Relaxed crystal structures

U5ON4 (P-1), relaxed in r2SCAN:
{"group": "P-1", "cell": {"a": 4.904, "b": 5.864, "c": 5.962, "alpha": 80.55, "beta": 69.36, "gamma": 66.52}, "sites": [["U", "1a", 0, 0, 0], ["U", "2i", 0.1978, 0.4026, 0.2005], ["U", "2i", 0.3985, 0.7997, 0.4024], ["O", "1d", 0.5, 0, 0], ["N", "2i", 0.0994, 0.202, 0.6003], ["N", "2i", 0.3002, 0.6013, 0.798]]}

U4ON3 (R-3m), relaxed in r2SCAN:
{"group": "R-3m", "cell": {"a": 6.771, "c": 8.905}, "sites": [["U", "3a", 0, 0, 0], ["U", "9e", 0.5, 0, 0], ["O", "3b", 0, 0, 0.5], ["N", "9d", 0.5, 0, 0.5]]}

U3ON2 (C2/m), relaxed in r2SCAN:
{"group": "C2/m", "cell": {"a": 6.293, "b": 3.362, "c": 8.33, "beta": 92.99}, "sites": [["U", "2a", 0, 0, 0], ["U", "4i", 0.3323, 0, 0.6686], ["O", "2c", 0, 0, 0.5], ["N", "4i", 0.3343, 0, 0.1693]]}

U3ON2 (C2/m), relaxed in r2SCAN:
{"group": "C2/m", "cell": {"a": 6.297, "b": 10.096, "c": 5.819, "beta": 108.03}, "sites": [["O", "4g", 0, 0.167, 0], ["N", "2b", 0, 0.5, 0], ["N", "2c", 0, 0, 0.5], ["N", "4h", 0, 0.3349, 0.5], ["U", "4i", 0.2529, 0, 0.2514], ["U", "8j", 0.25, 0.3342, 0.2523]]}

U3ON2 (C2/m), relaxed in r2SCAN:
{"group": "C2/m", "cell": {"a": 5.827, "b": 10.08, "c": 3.573, "beta": 123.04}, "sites": [["U", "2a", 0, 0, 0], ["U", "4g", 0, 0.3317, 0], ["O", "2d", 0, 0.5, 0.5], ["N", "4h", 0, 0.1681, 0.5]]}
